Relaxed structures: Pm-3m LuPd(110) on Pm-3m ScPt3(110)

4 cells of LuPd(110) on 3 of ScPt3(110), with [001] along [1-11]; the film is strained by +1.3% and +1.3% in the plane and −1.3% along its normal. The learned potential PET-MAD placed the film on the substrate, for up to three pairs of terminations. DFT then relaxed up to 6 Å on each side of the interface, with the rest of the substrate held and the rest of the film rigid, and the same atoms of each slab alone.

The interface (20 Lu, 20 Pd, 45 Pt and 15 Sc atoms), relaxed in r2SCAN+rVV10:
100
Lattice="3.9734 5.6193 0 -7.9469 5.6193 0 0 0 38.4" pbc="T T F"
Sc -3.975 2.812 7.225
Sc -0.001 2.812 7.225
Sc -3.974 8.431 7.225
Pt -3.971 5.617 7.323
Pt 0.002 5.617 7.323
Pt -3.971 11.236 7.323
Pt -1.987 1.426 8.443
Pt -1.987 4.194 8.442
Pt 1.986 4.194 8.442
Pt -5.961 7.045 8.443
Pt -1.987 7.045 8.443
Pt -1.987 9.813 8.442
Pt -3.973 2.813 9.907
Pt 0.001 2.813 9.907
Pt -3.973 8.432 9.907
Sc -3.977 5.62 9.962
Sc -0.003 5.62 9.962
Sc 3.97 5.62 9.962
Pt -1.987 1.41 11.343
Pt -1.986 4.209 11.344
Pt 1.987 4.209 11.344
Pt -5.961 7.03 11.343
Pt -1.987 7.03 11.343
Pt -1.986 9.829 11.344
Pt 0 0 12.731
Sc -3.973 2.81 12.731
Sc 0 2.81 12.731
Pt -3.973 5.619 12.731
Pt 0 5.619 12.731
Sc -3.973 8.429 12.731
Pt -1.987 1.405 14.136
Pt -5.96 4.214 14.136
Pt -1.987 4.215 14.136
Pt 1.987 4.214 14.136
Pt -5.96 7.024 14.136
Pt -1.987 7.024 14.136
Sc 0 0 15.53
Pt -3.973 2.81 15.507
Pt -0.002 2.807 15.545
Sc -3.984 5.621 15.55
Sc 0.01 5.618 15.55
Pt -3.972 8.432 15.546
Pt -5.965 4.221 16.947
Pt -1.97 4.218 16.918
Pt 1.987 4.198 16.941
Pt -5.96 7.041 16.941
Pt -2.004 7.021 16.918
Pt 1.991 7.018 16.946
Sc -3.973 2.81 18.21
Pt 0 0.001 18.331
Pt -3.936 5.62 18.326
Pt -0.037 5.62 18.326
Sc -0.018 2.789 18.44
Sc -3.955 8.45 18.44
Pt -2.077 4.155 19.709
Pt 1.945 4.319 19.69
Pt -5.918 6.921 19.69
Pt -1.896 7.085 19.709
Pt -5.841 4.217 19.795
Pt 1.868 7.024 19.795
Lu 0.001 0.001 21.168
Lu -3.973 2.811 21.414
Pd -0.796 2.883 21.801
Pd -3.175 8.357 21.802
Lu 1.988 2.811 21.853
Pd 0.808 5.519 21.886
Lu -1.986 5.62 21.897
Pd -4.78 5.721 21.886
Lu -1.965 1.396 23.896
Lu -2.007 9.846 23.896
Pd 0.892 1.358 24.072
Pd -3.09 4.158 24.098
Pd -0.882 7.084 24.096
Pd -4.864 9.883 24.073
Lu 0 4.198 24.161
Lu -3.973 7.043 24.161
Lu 0 0.002 26.435
Lu -3.973 2.811 26.435
Pd -0.993 2.811 26.435
Lu 1.987 2.811 26.435
Pd -4.967 5.621 26.435
Lu -1.986 5.621 26.435
Pd 0.994 5.621 26.435
Pd -2.98 8.43 26.435
Lu -1.987 1.407 28.757
Lu -5.96 4.217 28.757
Lu 0 4.217 28.757
Lu -3.974 7.027 28.757
Pd 0.995 1.408 28.883
Pd -2.979 4.217 28.883
Pd 2.982 4.217 28.883
Pd -0.992 7.027 28.883
Pd -0.995 2.819 30.946
Pd -4.968 5.628 30.946
Pd 0.992 5.628 30.946
Pd -2.981 8.438 30.946
Lu 0.004 0.008 31.18
Lu -3.97 2.818 31.18
Lu 1.99 2.818 31.18
Lu -1.983 5.627 31.18

The strained slab of Pm-3m LuPd(110) alone (20 Lu and 20 Pd atoms), relaxed in r2SCAN+rVV10:
40
Lattice="3.9734 5.6193 0 -7.9469 5.6193 0 0 0 23.04" pbc="T T F"
Lu -0.001 0.006 6.737
Lu -3.975 2.815 6.737
Lu 1.985 2.815 6.737
Lu -1.988 5.625 6.737
Pd -0.996 2.816 7.016
Pd -4.97 5.625 7.016
Pd 0.99 5.625 7.016
Pd -2.983 8.435 7.016
Pd 0.991 1.409 9.041
Pd -2.982 4.219 9.041
Pd 2.978 4.219 9.041
Pd -0.996 7.028 9.041
Lu -1.989 1.409 9.161
Lu -5.963 4.218 9.161
Lu -0.003 4.218 9.161
Lu -3.976 7.028 9.161
Lu -0.003 0.004 11.519
Lu -3.976 2.813 11.519
Pd -0.996 2.813 11.519
Lu 1.984 2.813 11.519
Pd -4.969 5.623 11.519
Lu -1.989 5.623 11.519
Pd 0.991 5.623 11.519
Pd -2.983 8.432 11.519
Lu -1.99 1.409 13.841
Lu -5.963 4.219 13.841
Lu -0.003 4.219 13.841
Lu -3.976 7.029 13.841
Pd 0.992 1.41 13.967
Pd -2.982 4.219 13.967
Pd 2.979 4.219 13.967
Pd -0.995 7.029 13.967
Pd -0.997 2.821 16.03
Pd -4.971 5.63 16.03
Pd 0.989 5.63 16.03
Pd -2.984 8.44 16.03
Lu 0.001 0.01 16.264
Lu -3.973 2.82 16.264
Lu 1.988 2.82 16.264
Lu -1.986 5.629 16.264
